Relaxed surfaces of CoCu3Zr4 (P4/mmm)

Miller indices refer to the conventional cell with roughly a = 3.2 Å, c = 13.0 Å. A slab's termination, or an adsorbate's site, needn't be the most stable one. Unless it was free, the lattice is the bulk crystal's, which may come from another functional.

A (001) slab (1 Co, 3 Cu and 4 Zr atoms, net moment 0.8 μB), relaxed in RPBE with the first 4 atoms held:
8
Lattice="3.2589 0 0 0 3.2589 0 0 0 26.6156" pbc="T T F"
Zr 1.629 1.629 6.415
Co 0 0 7.745
Zr 1.629 1.629 9.433
Cu 0 0 11.125
Zr 1.629 1.629 12.743
Cu 0 0 14.427
Zr 1.629 1.629 16.144
Cu 0 0 17.762

A (001) slab with H added as an adsorbate (4 Co, 12 Cu, 1 H and 16 Zr atoms, net moment 3.1 μB), relaxed in RPBE with the first 16 atoms held:
33
Lattice="6.5177 0 0 0 6.5177 0 0 0 26.6156" pbc="T T F"
Cu 0 0 6.286
Cu 3.259 0 6.286
Cu 0 3.259 6.286
Cu 3.259 3.259 6.286
Zr 1.629 1.629 7.904
Zr 4.888 1.629 7.904
Zr 1.629 4.888 7.904
Zr 4.888 4.888 7.904
Cu 0 0 9.621
Cu 3.259 0 9.621
Cu 0 3.259 9.621
Cu 3.259 3.259 9.621
Zr 1.629 1.629 11.312
Zr 4.888 1.629 11.312
Zr 1.629 4.888 11.312
Zr 4.888 4.888 11.312
Cu 0.044 3.259 12.91
Cu 3.215 3.259 12.91
Cu 0.057 0 12.966
Cu 3.202 0 12.966
Zr 4.888 1.639 14.606
Zr 4.888 4.878 14.606
Zr 1.629 1.646 14.689
Zr 1.629 4.872 14.689
Co 0.066 0 16.261
Co 3.193 0 16.261
Co 0.056 3.259 16.37
Co 3.203 3.259 16.37
Zr 4.888 1.65 17.602
Zr 4.888 4.868 17.602
Zr 1.629 1.542 17.847
Zr 1.629 4.976 17.847
H 1.629 0 19.224

A (001) slab with H added as an adsorbate (4 Co, 12 Cu, 1 H and 16 Zr atoms, net moment 2.7 μB), relaxed in RPBE with the first 16 atoms held:
33
Lattice="6.5177 0 0 0 6.5177 0 0 0 26.6156" pbc="T T F"
Cu 0 0 6.286
Cu 3.259 0 6.286
Cu 0 3.259 6.286
Cu 3.259 3.259 6.286
Zr 1.629 1.629 7.904
Zr 4.888 1.629 7.904
Zr 1.629 4.888 7.904
Zr 4.888 4.888 7.904
Cu 0 0 9.621
Cu 3.259 0 9.621
Cu 0 3.259 9.621
Cu 3.259 3.259 9.621
Zr 1.629 1.629 11.312
Zr 4.888 1.629 11.312
Zr 1.629 4.888 11.312
Zr 4.888 4.888 11.312
Cu 0 0 12.942
Cu 3.259 0 12.934
Cu 0 3.259 12.934
Cu 3.259 3.259 12.952
Zr 1.627 1.627 14.647
Zr 4.891 1.627 14.647
Zr 1.627 4.891 14.647
Zr 4.891 4.891 14.647
Co 0 0 16.306
Co 3.259 0 16.313
Co 0 3.259 16.313
Co 3.259 3.259 16.291
Zr 1.653 1.653 17.706
Zr 4.865 1.653 17.706
Zr 1.653 4.865 17.706
Zr 4.865 4.865 17.706
H 0 0 18.087

A (001) slab with Cl added as an adsorbate (1 Cl, 4 Co, 12 Cu and 16 Zr atoms, net moment 3.4 μB), relaxed in RPBE with the first 16 atoms held:
33
Lattice="6.5177 0 0 0 6.5177 0 0 0 26.6156" pbc="T T F"
Cu 0 0 6.286
Cu 3.259 0 6.286
Cu 0 3.259 6.286
Cu 3.259 3.259 6.286
Zr 1.629 1.629 7.904
Zr 4.888 1.629 7.904
Zr 1.629 4.888 7.904
Zr 4.888 4.888 7.904
Cu 0 0 9.621
Cu 3.259 0 9.621
Cu 0 3.259 9.621
Cu 3.259 3.259 9.621
Zr 1.629 1.629 11.312
Zr 4.888 1.629 11.312
Zr 1.629 4.888 11.312
Zr 4.888 4.888 11.312
Cu 3.259 0 12.937
Cu 0 3.259 12.937
Cu 3.259 3.259 12.897
Cu 0 0 13.012
Zr 1.639 1.639 14.653
Zr 4.879 1.639 14.653
Zr 1.639 4.879 14.653
Zr 4.879 4.879 14.653
Co 0 0 16.026
Co 3.259 0 16.328
Co 0 3.259 16.328
Co 3.259 3.259 16.423
Zr 1.609 1.609 17.738
Zr 4.909 1.609 17.738
Zr 1.609 4.909 17.738
Zr 4.909 4.909 17.738
Cl 0 0 19.544

A (001) slab (4 Co, 12 Cu and 16 Zr atoms, net moment 2.5 μB), relaxed in RPBE with the first 16 atoms held:
32
Lattice="6.5177 0 0 0 6.5177 0 0 0 26.6156" pbc="T T F"
Cu 0 0 6.286
Cu 3.259 0 6.286
Cu 0 3.259 6.286
Cu 3.259 3.259 6.286
Zr 1.629 1.629 7.904
Zr 4.888 1.629 7.904
Zr 1.629 4.888 7.904
Zr 4.888 4.888 7.904
Cu 0 0 9.621
Cu 3.259 0 9.621
Cu 0 3.259 9.621
Cu 3.259 3.259 9.621
Zr 1.629 1.629 11.312
Zr 4.888 1.629 11.312
Zr 1.629 4.888 11.312
Zr 4.888 4.888 11.312
Cu 0.028 0 12.922
Cu 3.231 0 12.922
Cu 0.024 3.259 12.919
Cu 3.234 3.259 12.919
Zr 4.888 1.63 14.604
Zr 4.888 4.888 14.604
Zr 1.629 1.63 14.674
Zr 1.629 4.887 14.674
Co 0.2 0 16.369
Co 3.059 0 16.369
Co 0.202 3.259 16.385
Co 3.057 3.259 16.385
Zr 4.888 1.63 17.481
Zr 4.888 4.888 17.481
Zr 1.629 1.629 17.798
Zr 1.629 4.889 17.798
